Relaxed structures from a DFT study of ZrCl4 adsorbed on hydroxylated hexagonal La2O3(0001), with 10.0 OH per nm²

They can include metastable forms and reference structures, such as a clean host or a free molecule. Learned potentials proposed many of the starting structures, and made any amorphous part.

A slab (Cl4H12La36O60Zr), relaxed in r2SCAN+rVV10 with the first 45 atoms held:
113
Lattice="11.7859 0 0 -5.893 10.2069 0 0 0 33" pbc="T T F"
O 1.963 1.134 5
O 5.891 1.134 5
O 9.82 1.134 5
O -0.001 4.536 5
O 3.927 4.536 5
O 7.856 4.536 5
O -1.966 7.938 5
O 1.963 7.938 5
O 5.891 7.938 5
La -0.001 2.267 5.603
La 3.928 2.267 5.603
La 7.856 2.267 5.603
La -1.965 5.67 5.603
La 1.963 5.67 5.603
La 5.892 5.67 5.603
La -3.93 9.072 5.603
La -0.001 9.072 5.603
La 3.928 9.072 5.603
O 3.926 0 7.106
O 7.855 0 7.106
O 11.784 0 7.106
O 1.962 3.402 7.106
O 5.891 3.402 7.106
O 9.82 3.402 7.106
O -0.002 6.805 7.106
O 3.926 6.805 7.106
O 7.855 6.805 7.106
La 1.96 1.131 8.585
La 5.888 1.131 8.585
La 9.817 1.131 8.585
La -0.005 4.533 8.585
La 3.924 4.533 8.585
La 7.853 4.533 8.585
La -1.969 7.936 8.585
La 1.96 7.936 8.585
La 5.888 7.936 8.585
O -0.004 2.265 9.241
O 3.924 2.265 9.241
O 7.853 2.265 9.241
O -1.968 5.668 9.241
O 1.96 5.668 9.241
O 5.889 5.668 9.241
O -3.933 9.07 9.241
O -0.004 9.07 9.241
O 3.924 9.07 9.241
O 5.907 1.044 11.013
O 9.89 1.166 11.04
O 5.874 7.957 10.95
O 1.904 1.171 11.058
O 3.988 4.549 11.07
O 7.789 4.569 11.105
O -1.941 7.915 11.133
O 1.888 7.875 11.136
O 0.015 4.563 11.25
La 3.939 2.203 11.699
La 7.881 2.224 11.673
La -2.047 5.646 11.739
La 5.88 5.796 11.703
La -0.012 9.08 11.694
La 3.94 9.078 11.724
La -0.001 2.256 11.778
La 2.079 5.622 11.783
La -3.996 9.092 11.753
O -4.103 7.175 13.239
O 5.778 9.882 13.228
O 5.98 2.736 13.281
O 9.316 3.233 13.311
O 3.947 7.213 13.29
O 3.671 0.188 13.438
O 8.098 0.213 13.381
O 2.659 3.202 13.383
H 5.842 3.659 13.632
O 5.809 5.179 14.118
O -1.716 5.878 14.089
O 0.027 8.735 14.091
O 1.658 5.729 14.176
O 0.055 2.384 14.311
La 9.872 1.214 14.635
La 7.997 4.66 14.711
La 5.849 7.779 14.719
La 6.019 0.81 14.795
La 2.084 1.381 14.836
La 2.055 7.867 14.927
La -2.073 8.011 14.941
La 3.729 4.574 14.985
La -0.08 4.6 15.17
O 4.054 9.249 15.69
O 4.29 2.252 15.772
O -4.259 9.41 15.783
O 7.925 2.233 15.887
O 7.847 6.71 16.111
O 3.842 6.582 16.276
O -0.094 6.806 16.289
O 1.83 3.538 16.37
O -1.215 9.664 16.576
H 4.48 2.391 16.709
O -2.245 4.262 16.657
H -4.178 9.066 16.679
H 4.075 9.327 16.65
O 1.249 9.427 16.782
H 0.222 9.395 16.9
H 7.671 6.4 17.008
H 3.992 6.593 17.226
H -0.046 7.096 17.205
H 1.894 3.439 17.325
H -2.078 4.948 17.321
H -1.632 10.122 17.309
Cl 6.222 4.285 17.388
H 1.562 9.949 17.544
Cl 10.459 1.431 17.68
Zr 8.334 2.808 17.721
Cl 7.105 1.187 19.094
Cl 8.965 4.349 19.556

A slab (Cl4H12La36O60Zr), relaxed in r2SCAN+rVV10 with the first 45 atoms held:
113
Lattice="11.7859 0 0 -5.893 10.2069 0 0 0 33" pbc="T T F"
O 1.963 1.134 5
O 5.891 1.134 5
O 9.82 1.134 5
O -0.001 4.536 5
O 3.927 4.536 5
O 7.856 4.536 5
O -1.966 7.938 5
O 1.963 7.938 5
O 5.891 7.938 5
La -0.001 2.267 5.603
La 3.928 2.267 5.603
La 7.856 2.267 5.603
La -1.965 5.67 5.603
La 1.963 5.67 5.603
La 5.892 5.67 5.603
La -3.93 9.072 5.603
La -0.001 9.072 5.603
La 3.928 9.072 5.603
O 3.926 0 7.106
O 7.855 0 7.106
O 11.784 0 7.106
O 1.962 3.402 7.106
O 5.891 3.402 7.106
O 9.82 3.402 7.106
O -0.002 6.805 7.106
O 3.926 6.805 7.106
O 7.855 6.805 7.106
La 1.96 1.131 8.585
La 5.888 1.131 8.585
La 9.817 1.131 8.585
La -0.005 4.533 8.585
La 3.924 4.533 8.585
La 7.853 4.533 8.585
La -1.969 7.936 8.585
La 1.96 7.936 8.585
La 5.888 7.936 8.585
O -0.004 2.265 9.241
O 3.924 2.265 9.241
O 7.853 2.265 9.241
O -1.968 5.668 9.241
O 1.96 5.668 9.241
O 5.889 5.668 9.241
O -3.933 9.07 9.241
O -0.004 9.07 9.241
O 3.924 9.07 9.241
O 1.941 1.146 10.948
O 5.888 1.072 11.012
O 9.859 1.133 10.975
O 5.879 7.966 10.987
O -1.927 7.913 11.077
O 1.931 7.935 11.12
O 3.941 4.548 11.216
O 7.822 4.539 11.215
O -0.016 4.58 11.165
La 3.876 2.191 11.685
La 7.907 2.179 11.7
La -2.02 5.684 11.697
La 1.988 5.671 11.707
La -3.96 9.098 11.747
La -0.023 9.098 11.68
La 0.008 2.205 11.752
La 5.884 5.801 11.759
La 3.967 9.113 11.764
O 5.894 2.777 13.149
O 0.208 0.112 13.16
O 3.683 0.16 13.275
O 1.981 3.035 13.345
O -4.09 7.122 13.282
O 4.059 7.231 13.301
O 8.122 0.206 13.37
O 9.668 2.994 13.4
H 5.865 3.617 13.67
O -1.648 5.796 14.048
O -0.002 8.603 14.019
O 1.675 5.787 14.056
O 5.831 5.152 14.227
La 5.833 0.746 14.723
La 1.971 1.089 14.745
La 3.633 4.59 14.743
La 8.1 4.626 14.66
La 5.907 7.564 14.879
La 2.069 7.93 14.916
La 9.501 1.287 15.037
La -0.033 4.503 15.043
La -1.972 7.875 15.076
O 4.047 2.298 15.467
O 7.323 2.497 15.617
O -0.039 2.01 15.739
O 4.338 9.271 15.667
O -4.142 9.111 15.753
O 7.884 6.408 16.225
O 3.877 6.532 16.164
O 0.004 6.717 16.235
O -2.118 3.798 16.295
O 1.727 9.975 16.277
H 4.154 2.338 16.431
O -1.303 9.787 16.415
O 1.952 4.098 16.499
H 7.357 2.538 16.58
H 4.067 9.135 16.583
H 0.007 2.082 16.704
H -4.112 9.201 16.714
H 3.759 6.397 17.114
H 1.219 9.932 17.094
H -1.79 10.204 17.135
H -1.944 3.817 17.243
H 7.915 6.207 17.165
H 0.136 6.722 17.191
Cl 2.266 1.244 18.125
Cl 4.68 3.72 18.265
Zr 2.191 3.788 18.291
Cl -0.17 3.508 18.939
Cl 2.248 6.077 19.136
